Relaxed structures from a DFT study of interstitial B at the metastable form of the coincidence interface of tetragonal MoSi2(110) with O-terminated α-quartz SiO2(0001)

They can include metastable forms and reference structures, such as a clean host or a free molecule. Learned potentials proposed many of the starting structures, and made any amorphous part.

A periodic cell (BMo47O84Si129), relaxed in r2SCAN with the first 48 atoms held:
261
Lattice="13.5521 0 0 6.7438 11.755 0 -0.3492 -0.0214 22.9423" pbc="T T T"
Si 16.511 5.204 0.283
Si 14.201 8.97 0.311
Si 11.928 5.315 0.405
Si 16.348 10.415 0.366
Si 7.39 2.471 0.475
Si 7.372 5.053 0.524
Si 7.349 10.39 0.49
Si 11.913 10.464 0.505
Si 9.685 6.475 0.552
Si 2.932 2.704 0.697
Mo 14.153 3.912 0.733
Mo 16.514 7.814 0.707
Mo 9.684 11.626 0.666
Mo 9.665 3.846 0.772
Si 14.214 6.468 0.814
Mo 7.365 7.794 0.77
Mo 11.899 7.837 0.845
Mo 18.674 11.575 0.752
Mo 14.141 11.664 0.805
Si 5.2 1.276 0.875
Si 9.543 1.252 0.949
Mo 5.162 3.832 0.851
Si 5.188 6.374 0.884
Si 9.77 9.127 0.893
Si 18.676 9.068 0.992
Si 13.552 1.611 1.136
Si 11.629 4.915 20.429
Si 16.412 6.561 20.674
Si 6.897 3.696 20.789
Si 12.889 10.057 20.752
Si 10.749 0.169 20.889
Si 2.037 1.526 20.91
O 11.441 3.391 20.943
Si 7.869 8.209 20.998
O 2.691 5.187 21.535
O 13.506 8.804 21.571
O 2.252 0.127 21.681
O 7.321 2.45 21.734
O 11.479 5.898 21.707
O 16.265 7.817 21.652
O 6.627 4.956 21.784
O 17.121 10.687 21.896
O 12.354 11.065 21.929
O 11.217 1.247 22.045
O 7.086 9.258 22.014
O 1.825 2.641 22.101
O 8.364 7.029 22.054
Si 11.406 2.902 22.54
Mo 1.791 1.881 2.925
Si 8.569 3.201 2.941
Si 10.798 4.497 2.889
Si 15.299 4.523 2.924
Si 15.348 7.14 2.94
Si 13.054 8.452 2.93
Si 8.542 11.033 2.919
Si 13.064 11.02 2.927
Si 17.542 11.032 2.916
Si 4.018 0.56 2.973
Si 8.526 0.552 3.039
Mo 6.28 1.888 3.048
Mo 10.825 1.869 3.027
Si 4.041 3.223 2.996
Si 13.042 3.302 2.959
Si 6.296 4.476 2.958
Mo 4.029 5.826 3.047
Mo 8.547 5.821 2.975
Mo 13.065 5.838 2.997
Si 6.305 7.11 3.005
Si 10.808 7.124 2.955
Si 8.504 8.405 2.96
Si 17.528 8.416 3.037
Mo 6.288 9.723 3.049
Mo 15.322 9.726 3.039
Si 13.061 0.47 3.1
Mo 10.779 9.739 3.051
Si 5.181 1.25 5.223
Si 0.659 1.259 5.248
Si 9.709 1.259 5.244
Si 2.88 2.541 5.228
Mo 14.191 3.85 5.244
Si 2.898 5.151 5.247
Si 7.438 5.16 5.228
Si 9.65 6.448 5.203
Si 5.146 6.452 5.238
Si 14.16 6.461 5.195
Mo 11.922 7.768 5.243
Si 5.158 9.079 5.25
Si 9.659 9.084 5.221
Si 14.199 9.098 5.186
Si 11.909 10.403 5.237
Si 16.42 10.376 5.249
Mo 9.638 11.709 5.25
Si 7.43 2.549 5.262
Si 11.932 2.553 5.255
Mo 5.159 3.853 5.271
Mo 9.688 3.861 5.252
Si 11.936 5.169 5.253
Mo 7.41 7.761 5.27
Mo 16.439 7.766 5.276
Si 7.401 10.366 5.27
Mo 14.172 11.696 5.272
Mo 18.692 11.686 5.279
Si 12.94 8.559 7.347
Si 15.404 7.017 7.373
Si 4.019 0.587 7.47
Si 8.561 0.587 7.51
Si 13.032 0.595 7.526
Mo 1.754 1.901 7.509
Mo 6.303 1.895 7.522
Mo 10.8 1.919 7.506
Si 4.043 3.21 7.5
Si 6.294 4.497 7.523
Mo 4.023 5.821 7.514
Mo 8.561 5.802 7.528
Si 6.298 7.107 7.534
Si 10.794 7.11 7.469
Si 8.528 8.411 7.521
Si 17.579 8.428 7.519
Mo 6.267 9.702 7.503
Mo 10.771 9.739 7.484
Mo 15.285 9.717 7.521
Si 8.497 11.039 7.521
Si 13.044 11.077 7.536
Si 17.568 11.057 7.522
Si 8.579 3.209 7.556
Si 13.052 3.211 7.574
Si 10.813 4.481 7.561
Si 15.316 4.478 7.574
Mo 13.099 5.837 7.552
B 14.247 7.959 8.763
Mo 5.144 3.857 9.643
Mo 12.033 7.782 9.634
Si 0.582 1.247 9.734
Si 5.097 1.273 9.705
Si 2.92 2.455 9.699
Si 9.738 6.461 9.748
Mo 7.45 7.721 9.744
Mo 16.363 7.848 9.738
Si 16.379 10.485 9.725
Mo 9.575 11.658 9.694
Mo 18.673 11.735 9.69
Si 9.763 1.294 9.773
Si 7.35 2.583 9.802
Mo 9.728 3.865 9.832
Si 7.466 5.115 9.778
Si 12 5.065 9.787
Si 2.982 5.21 9.816
Si 5.119 6.465 9.775
Si 9.728 9.026 9.775
Si 5.199 9.129 9.807
Si 7.34 10.323 9.775
Si 11.833 10.384 9.758
Mo 14.085 11.714 9.782
Mo 14.29 3.826 9.851
Si 14.168 6.34 10.051
Mo 14.117 9.205 10.677
Mo 11.934 2.453 10.838
Si 16.675 8.678 11.943
Si 8.846 11.357 11.938
Si 6.672 0.5 11.992
O 9.899 3.671 11.976
Si 15.528 3.868 11.953
Si 7.533 6.76 11.969
Si 12.48 7.912 12.086
O 3.393 3.132 12.427
O 5.311 1.202 12.581
O 0.72 0.034 12.696
O 12.418 1.99 12.668
O 15.486 9.591 12.692
O 8.577 5.837 12.818
O 6.152 6.705 12.884
O 13.443 6.869 12.922
O 17.962 8.8 12.927
O 9.478 10.254 12.926
O 11.227 8.183 13.097
O 15.202 4.847 13.203
O 7.588 0.213 13.308
Si 9.303 4.425 13.264
Si 4.408 2.292 13.401
Si 13.288 0.98 13.587
Si 5.406 7.826 13.784
Si 14.249 5.935 13.947
Si 10.344 9.284 13.863
Si 15.105 10.67 13.901
O 5.463 3.279 14.119
O 8.142 3.562 14.074
O 10.509 4.79 14.297
O 3.431 1.488 14.411
O 6.572 8.74 14.431
O 12.279 0.063 14.471
O 14.309 1.771 14.582
O 16.449 11.164 14.608
O 11.368 10.242 14.664
O 13.16 5.149 14.829
O 15.282 6.864 14.788
O 4.44 7.099 14.846
O 9.272 8.474 14.751
O 14.059 9.931 14.873
Si 6.817 3.467 15.014
Si 2.158 1.745 15.398
Si 11.652 5.004 15.413
Si 7.825 8.604 15.457
Si 17.758 11.619 15.455
Si 16.621 6.973 15.7
Si 12.642 10.129 15.651
O 6.617 4.841 15.842
O 6.899 2.21 16.047
O 2.333 3.2 16.05
O 10.699 1.248 16.233
O 11.319 6.368 16.23
O 7.614 7.271 16.308
O 11.719 3.71 16.381
O 7.838 9.928 16.354
O 2.194 0.577 16.51
O 12.44 8.815 16.54
O 18.056 10.431 16.517
O 12.67 11.504 16.474
O 3.238 5.638 16.57
O 16.459 8.299 16.61
Si 7.179 5.87 16.952
Si 6.478 1.103 17.158
Si 11.166 2.449 17.218
Si 2.576 4.308 17.191
Si 11.866 7.487 17.258
Si 8.408 11.052 17.345
Si 17.259 9.401 17.493
O 8.512 5.215 17.584
O 14.691 4.702 17.813
O 7.823 0.691 17.968
O 6.005 6.201 18.014
O 5.285 1.652 18.111
O 9.883 2.968 18.061
O 13.133 6.893 18.054
O 12.349 1.888 18.181
O 10.622 7.968 18.186
O 9.619 10.448 18.237
O 7.153 11.498 18.245
O 3.616 3.728 18.265
O 16.155 10.258 18.326
O 4.809 8.623 18.395
Si 9.253 4.32 18.698
Si 14.066 5.818 18.809
Si 15.232 11.409 19.015
Si 13.139 0.82 19.109
Si 4.439 2.627 19.102
Si 5.453 7.29 19.086
Si 10.247 9.239 19.121
O 10.471 5.195 19.326
O 15.285 6.598 19.505
O 8.131 3.952 19.789
O 13.116 5.031 19.837
O 11.617 9.702 19.825
O 14.03 10.735 19.841
O 9.463 0.521 19.992
O 0.663 1.581 20.045
O 3.35 1.82 19.993
O 5.517 3.392 20.018
O 4.328 6.573 19.972
O 6.757 7.711 19.958
O 18.791 11.711 19.957
O 9.141 8.801 20.225

A periodic cell (BMo47O84Si129), relaxed in r2SCAN with the first 48 atoms held:
261
Lattice="13.5521 0 0 6.7438 11.755 0 -0.3492 -0.0214 22.9423" pbc="T T T"
Si 16.511 5.204 0.283
Si 14.201 8.97 0.311
Si 11.928 5.315 0.405
Si 16.348 10.415 0.366
Si 7.39 2.471 0.475
Si 7.372 5.053 0.524
Si 7.349 10.39 0.49
Si 11.913 10.464 0.505
Si 9.685 6.475 0.552
Si 2.932 2.704 0.697
Mo 14.153 3.912 0.733
Mo 16.514 7.814 0.707
Mo 9.684 11.626 0.666
Mo 9.665 3.846 0.772
Si 14.214 6.468 0.814
Mo 7.365 7.794 0.77
Mo 11.899 7.837 0.845
Mo 18.674 11.575 0.752
Mo 14.141 11.664 0.805
Si 5.2 1.276 0.875
Si 9.543 1.252 0.949
Mo 5.162 3.832 0.851
Si 5.188 6.374 0.884
Si 9.77 9.127 0.893
Si 18.676 9.068 0.992
Si 13.552 1.611 1.136
Si 11.629 4.915 20.429
Si 16.412 6.561 20.674
Si 6.897 3.696 20.789
Si 12.889 10.057 20.752
Si 10.749 0.169 20.889
Si 2.037 1.526 20.91
O 11.441 3.391 20.943
Si 7.869 8.209 20.998
O 2.691 5.187 21.535
O 13.506 8.804 21.571
O 2.252 0.127 21.681
O 7.321 2.45 21.734
O 11.479 5.898 21.707
O 16.265 7.817 21.652
O 6.627 4.956 21.784
O 17.121 10.687 21.896
O 12.354 11.065 21.929
O 11.217 1.247 22.045
O 7.086 9.258 22.014
O 1.825 2.641 22.101
O 8.364 7.029 22.054
Si 11.406 2.902 22.54
Mo 1.792 1.879 2.924
Si 8.569 3.204 2.938
Si 10.8 4.498 2.885
Si 15.302 4.525 2.927
Si 15.35 7.144 2.948
Si 13.057 8.451 2.931
Si 8.542 11.033 2.921
Si 13.06 11.02 2.926
Si 17.544 11.031 2.92
Si 4.017 0.56 2.973
Si 8.529 0.553 3.026
Mo 6.281 1.889 3.042
Mo 10.828 1.871 3.021
Si 4.039 3.228 2.996
Si 13.044 3.303 2.958
Si 6.294 4.48 2.957
Mo 4.029 5.829 3.046
Mo 8.549 5.824 2.97
Mo 13.065 5.84 2.995
Si 6.303 7.114 3.007
Si 10.81 7.124 2.957
Si 8.506 8.408 2.967
Mo 15.32 9.731 3.038
Si 13.062 0.471 3.103
Si 17.526 8.418 3.052
Mo 6.288 9.725 3.051
Mo 10.778 9.74 3.052
Si 5.167 1.264 5.208
Si 9.712 1.262 5.231
Si 2.877 2.549 5.23
Si 7.429 2.565 5.248
Mo 14.194 3.844 5.234
Mo 9.686 3.86 5.242
Si 7.436 5.169 5.223
Si 11.935 5.159 5.235
Si 5.139 6.465 5.243
Si 9.653 6.451 5.199
Si 14.182 6.453 5.206
Mo 11.926 7.772 5.242
Si 9.677 9.085 5.246
Si 14.201 9.097 5.194
Si 11.909 10.378 5.234
Si 0.66 1.257 5.254
Si 11.932 2.554 5.255
Mo 5.157 3.861 5.261
Si 2.894 5.17 5.263
Mo 7.416 7.768 5.269
Mo 16.435 7.77 5.285
Si 5.155 9.081 5.264
Si 7.404 10.37 5.275
Si 16.417 10.38 5.261
Mo 9.643 11.706 5.255
Mo 14.168 11.705 5.255
Mo 18.691 11.69 5.28
Si 13.106 8.284 7.368
Si 13.002 11.213 7.373
Si 3.999 0.604 7.485
Si 8.572 0.62 7.496
Si 13.035 0.589 7.531
Mo 1.756 1.904 7.512
Mo 6.289 1.927 7.497
Mo 10.798 1.918 7.503
Si 4.033 3.23 7.495
Si 8.576 3.226 7.543
Si 6.281 4.531 7.514
Mo 4.019 5.833 7.509
Mo 8.561 5.813 7.516
Mo 13.069 5.794 7.508
Si 6.287 7.122 7.537
Si 10.796 7.101 7.456
Si 15.337 7.136 7.536
Si 8.534 8.421 7.509
Mo 6.283 9.711 7.504
Mo 15.279 9.746 7.504
Mo 10.831 9.751 7.532
Si 8.523 11.029 7.538
Si 17.565 11.047 7.536
Si 13.053 3.192 7.576
Si 10.816 4.479 7.575
Si 15.312 4.505 7.561
Si 17.552 8.449 7.552
B 13.092 9.773 8.755
Mo 5.14 3.871 9.638
Mo 12.002 7.836 9.617
Mo 7.355 -0.007 9.682
Si 5.112 1.304 9.693
Si 14.112 1.279 9.737
Si 2.919 2.483 9.698
Si 9.733 6.452 9.741
Mo 7.459 7.723 9.74
Si 9.674 9.023 9.747
Si 16.34 10.432 9.745
Mo 9.577 11.673 9.726
Mo 18.672 11.725 9.694
Si 9.748 1.269 9.773
Si 7.362 2.587 9.772
Mo 14.28 3.847 9.84
Mo 9.72 3.867 9.819
Si 7.459 5.122 9.759
Si 12.032 5.14 9.818
Si 2.952 5.226 9.797
Si 5.104 6.476 9.785
Si 14.205 6.506 9.767
Mo 16.431 7.814 9.787
Si 5.197 9.117 9.806
Si 7.328 10.333 9.778
Si 11.71 10.402 10.234
Mo 14.005 9.149 10.717
Mo 11.892 2.493 10.832
Si 6.606 0.375 11.927
O 9.938 3.674 11.965
Si 15.498 3.849 11.956
Si 7.532 6.755 11.966
Si 16.65 8.657 11.994
Si 8.805 11.35 11.954
Si 12.502 7.874 12.141
O 3.399 3.137 12.385
O 5.269 1.153 12.511
O 0.675 0.01 12.705
O 12.386 1.986 12.656
O 15.479 9.58 12.741
O 8.573 5.816 12.804
O 6.156 6.715 12.887
O 13.363 6.731 12.934
O 9.453 10.238 12.924
O 17.961 8.821 12.953
O 11.182 8.136 13.074
O 7.508 0.146 13.267
Si 4.404 2.26 13.347
Si 9.319 4.415 13.257
O 15.177 4.764 13.253
Si 13.253 0.982 13.583
Si 5.404 7.834 13.79
Si 10.337 9.266 13.848
Si 15.077 10.667 13.916
Si 14.231 5.875 13.971
O 5.485 3.221 14.065
O 8.161 3.546 14.066
O 10.524 4.786 14.29
O 3.408 1.485 14.366
O 6.573 8.745 14.437
O 12.251 0.076 14.482
O 14.291 1.775 14.559
O 11.39 10.218 14.617
O 16.406 11.229 14.603
O 15.276 6.848 14.752
O 4.439 7.09 14.843
O 9.275 8.487 14.773
O 13.174 5.116 14.914
O 14.07 9.934 14.934
Si 6.821 3.417 14.987
Si 2.143 1.71 15.371
Si 11.642 4.987 15.436
Si 7.818 8.568 15.466
Si 17.726 11.617 15.458
Si 16.61 6.945 15.678
Si 12.625 10.116 15.655
O 6.591 4.768 15.85
O 6.902 2.15 16.009
O 2.32 3.129 16.092
O 11.292 6.35 16.247
O 7.609 7.189 16.236
O 10.683 1.222 16.279
O 2.177 0.488 16.425
O 11.675 3.693 16.399
O 7.804 9.834 16.441
O 3.222 5.589 16.518
O 12.402 8.798 16.532
O 18.017 10.393 16.481
O 12.612 11.484 16.493
O 16.439 8.251 16.616
Si 7.167 5.818 16.934
Si 6.465 1.078 17.148
Si 11.149 2.432 17.247
Si 2.567 4.281 17.188
Si 11.847 7.473 17.266
Si 8.397 11.018 17.343
Si 17.242 9.368 17.478
O 8.507 5.18 17.571
O 14.69 4.698 17.814
O 7.814 0.658 17.95
O 6.013 6.188 18.007
O 5.291 1.666 18.103
O 9.87 2.942 18.099
O 13.126 6.888 18.052
O 12.346 1.894 18.201
O 10.61 7.96 18.201
O 9.622 10.454 18.244
O 7.159 11.518 18.236
O 3.617 3.738 18.274
O 16.15 10.23 18.323
O 4.811 8.605 18.373
Si 9.252 4.312 18.703
Si 14.065 5.816 18.807
Si 15.234 11.39 19.005
Si 13.14 0.822 19.116
Si 4.44 2.63 19.1
Si 5.458 7.28 19.077
Si 10.245 9.241 19.126
O 10.472 5.192 19.322
O 15.284 6.598 19.505
O 8.131 3.965 19.799
O 13.117 5.031 19.839
O 11.618 9.702 19.825
O 14.034 10.73 19.846
O 9.469 0.508 19.977
O 3.349 1.819 19.989
O 5.516 3.389 20.022
O 4.329 6.573 19.969
O 6.76 7.71 19.953
O 18.797 11.706 19.964
O 0.662 1.583 20.053
O 9.141 8.81 20.233

A periodic cell (BMo47O84Si129), relaxed in r2SCAN with the first 48 atoms held:
261
Lattice="13.5521 0 0 6.7438 11.755 0 -0.3492 -0.0214 22.9423" pbc="T T T"
Si 16.511 5.204 0.283
Si 14.201 8.97 0.311
Si 11.928 5.315 0.405
Si 16.348 10.415 0.366
Si 7.39 2.471 0.475
Si 7.372 5.053 0.524
Si 7.349 10.39 0.49
Si 11.913 10.464 0.505
Si 9.685 6.475 0.552
Si 2.932 2.704 0.697
Mo 14.153 3.912 0.733
Mo 16.514 7.814 0.707
Mo 9.684 11.626 0.666
Mo 9.665 3.846 0.772
Si 14.214 6.468 0.814
Mo 7.365 7.794 0.77
Mo 11.899 7.837 0.845
Mo 18.674 11.575 0.752
Mo 14.141 11.664 0.805
Si 5.2 1.276 0.875
Si 9.543 1.252 0.949
Mo 5.162 3.832 0.851
Si 5.188 6.374 0.884
Si 9.77 9.127 0.893
Si 18.676 9.068 0.992
Si 13.552 1.611 1.136
Si 11.629 4.915 20.429
Si 16.412 6.561 20.674
Si 6.897 3.696 20.789
Si 12.889 10.057 20.752
Si 10.749 0.169 20.889
Si 2.037 1.526 20.91
O 11.441 3.391 20.943
Si 7.869 8.209 20.998
O 2.691 5.187 21.535
O 13.506 8.804 21.571
O 2.252 0.127 21.681
O 7.321 2.45 21.734
O 11.479 5.898 21.707
O 16.265 7.817 21.652
O 6.627 4.956 21.784
O 17.121 10.687 21.896
O 12.354 11.065 21.929
O 11.217 1.247 22.045
O 7.086 9.258 22.014
O 1.825 2.641 22.101
O 8.364 7.029 22.054
Si 11.406 2.902 22.54
Mo 1.788 1.882 2.923
Si 8.565 3.204 2.936
Si 10.797 4.5 2.884
Si 15.299 4.527 2.922
Si 15.342 7.143 2.945
Si 13.049 8.451 2.941
Si 8.54 11.035 2.918
Si 13.054 11.016 2.925
Si 17.538 11.031 2.912
Si 8.517 0.547 3.027
Si 4.015 0.56 2.973
Mo 6.276 1.888 3.044
Mo 10.823 1.869 3.016
Si 4.036 3.226 2.995
Si 13.04 3.304 2.954
Si 6.292 4.479 2.956
Mo 4.026 5.829 3.044
Mo 8.546 5.825 2.971
Mo 13.064 5.839 2.995
Si 6.302 7.114 3.004
Si 10.811 7.129 2.97
Si 8.503 8.408 2.961
Si 17.522 8.419 3.044
Mo 6.285 9.727 3.047
Mo 15.313 9.726 3.042
Si 13.058 0.472 3.099
Mo 10.774 9.743 3.052
Si 5.169 1.248 5.215
Si 0.655 1.264 5.248
Si 9.69 1.254 5.196
Si 2.877 2.548 5.229
Si 7.417 2.554 5.248
Si 11.923 2.558 5.245
Mo 9.68 3.858 5.242
Mo 14.189 3.851 5.235
Si 7.433 5.167 5.217
Si 11.93 5.172 5.234
Si 5.139 6.463 5.234
Si 9.649 6.452 5.205
Si 14.163 6.47 5.215
Si 5.154 9.085 5.248
Si 9.663 9.084 5.226
Si 14.183 9.091 5.216
Si 16.413 10.377 5.234
Mo 5.152 3.859 5.262
Si 2.89 5.171 5.251
Mo 7.407 7.769 5.266
Mo 11.922 7.77 5.256
Mo 16.433 7.776 5.281
Si 7.399 10.372 5.267
Si 11.909 10.378 5.253
Mo 9.632 11.716 5.251
Mo 14.16 11.691 5.261
Mo 18.686 11.694 5.276
Si 4.009 0.591 7.465
Si 8.529 0.602 7.458
Si 13.034 0.602 7.522
Mo 1.74 1.924 7.52
Mo 6.29 1.899 7.505
Mo 10.764 1.905 7.479
Si 4.037 3.227 7.498
Si 8.555 3.219 7.525
Si 13.053 3.218 7.537
Si 6.279 4.511 7.504
Si 15.33 4.521 7.519
Mo 4.02 5.839 7.505
Mo 8.55 5.804 7.517
Mo 13.065 5.802 7.524
Si 6.291 7.122 7.52
Si 10.801 7.124 7.469
Si 15.309 7.153 7.488
Si 8.524 8.419 7.514
Si 13.067 8.445 7.519
Si 17.573 8.433 7.51
Mo 6.263 9.725 7.501
Mo 10.769 9.731 7.492
Mo 15.274 9.741 7.544
Si 8.501 11.042 7.524
Si 13.021 11.039 7.507
Si 17.554 11.05 7.507
Si 10.808 4.498 7.554
B 11.236 2.147 9.624
Mo 5.152 3.866 9.637
Mo 11.908 -0.007 9.662
Si 9.524 1.199 9.729
Si 5.092 1.276 9.682
Si 2.932 2.468 9.696
Si 9.711 6.455 9.719
Si 14.237 6.538 9.689
Mo 7.443 7.722 9.741
Mo 11.998 7.807 9.715
Mo 16.421 7.879 9.733
Si 16.374 10.455 9.706
Mo 9.566 11.68 9.698
Mo 14.062 11.699 9.736
Si 0.592 1.269 9.781
Si 7.334 2.606 9.778
Mo 9.743 3.849 9.789
Si 7.454 5.122 9.756
Si 3.016 5.282 9.833
Si 5.146 6.473 9.766
Si 9.691 9.048 9.769
Si 5.181 9.147 9.787
Si 7.314 10.364 9.783
Si 11.809 10.393 9.76
Mo 14.337 3.885 9.871
Si 12.027 5.187 9.851
Mo 14.154 9.166 10.468
Mo 12.395 2.879 11.123
Si 15.633 3.95 11.926
Si 6.693 0.525 11.963
O 9.916 3.742 11.971
Si 7.515 6.792 11.972
Si 16.663 8.688 11.963
Si 8.908 11.294 11.951
Si 12.339 7.611 12.058
O 3.44 3.144 12.432
O 5.349 1.234 12.578
O 15.486 9.62 12.695
O 12.663 2.018 12.843
O 8.567 5.886 12.827
O 9.576 10.1 12.815
O 7.586 11.706 12.82
O 6.141 6.739 12.895
O 13.564 6.889 12.852
O 17.949 8.825 12.957
O 15.27 4.852 13.226
O 11.292 8.039 13.22
O 7.619 0.239 13.274
Si 9.307 4.475 13.257
Si 4.454 2.315 13.411
Si 13.418 0.902 13.716
Si 5.403 7.856 13.804
Si 14.303 5.944 13.935
Si 10.375 9.199 13.871
Si 15.124 10.701 13.894
O 5.495 3.318 14.125
O 8.166 3.598 14.078
O 10.517 4.847 14.289
O 3.506 1.497 14.438
O 12.317 0.002 14.497
O 6.575 8.762 14.454
O 11.373 10.202 14.649
O 16.461 11.193 14.619
O 0.841 1.63 14.784
O 13.162 5.179 14.764
O 15.297 6.88 14.805
O 9.268 8.447 14.761
O 4.454 7.122 14.876
O 14.063 9.971 14.862
Si 6.845 3.523 15.022
Si 11.669 5.044 15.396
Si 2.283 1.736 15.489
Si 7.833 8.655 15.476
Si 17.777 11.628 15.466
Si 12.649 10.161 15.643
Si 16.632 7.001 15.723
O 6.657 4.922 15.815
O 6.919 2.281 16.077
O 2.42 3.231 16.055
O 10.742 1.284 16.206
O 11.365 6.419 16.203
O 7.909 10.039 16.28
O 11.74 3.756 16.371
O 7.602 7.373 16.402
O 12.66 11.57 16.414
O 3.25 5.679 16.611
O 16.449 8.332 16.618
O 12.466 8.876 16.581
O 18.049 10.458 16.554
O 2.391 0.623 16.652
Si 7.188 5.925 16.966
Si 6.48 1.14 17.148
Si 11.183 2.486 17.201
Si 2.6 4.336 17.211
Si 11.898 7.521 17.257
Si 8.458 11.092 17.366
Si 17.251 9.419 17.515
O 8.518 5.26 17.592
O 14.693 4.704 17.8
O 7.815 0.693 17.96
O 9.882 2.997 18.024
O 5.995 6.2 18.023
O 13.159 6.91 18.045
O 5.284 1.675 18.105
O 12.349 1.925 18.185
O 10.639 7.958 18.186
O 7.16 11.543 18.205
O 3.618 3.761 18.306
O 9.602 10.416 18.279
O 4.8 8.627 18.406
O 16.147 10.265 18.351
Si 9.248 4.335 18.691
Si 14.071 5.819 18.802
Si 15.224 11.425 19.023
Si 13.136 0.841 19.097
Si 4.437 2.634 19.111
Si 5.449 7.295 19.092
Si 10.256 9.213 19.138
O 10.466 5.197 19.333
O 15.293 6.592 19.5
O 8.12 3.945 19.77
O 13.111 5.037 19.823
O 11.625 9.689 19.827
O 14.021 10.752 19.846
O 18.786 11.724 19.94
O 9.458 0.534 19.999
O 0.662 1.583 20.047
O 3.348 1.814 19.989
O 5.511 3.386 20.038
O 4.333 6.576 19.984
O 6.761 7.722 19.95
O 9.162 8.771 20.246
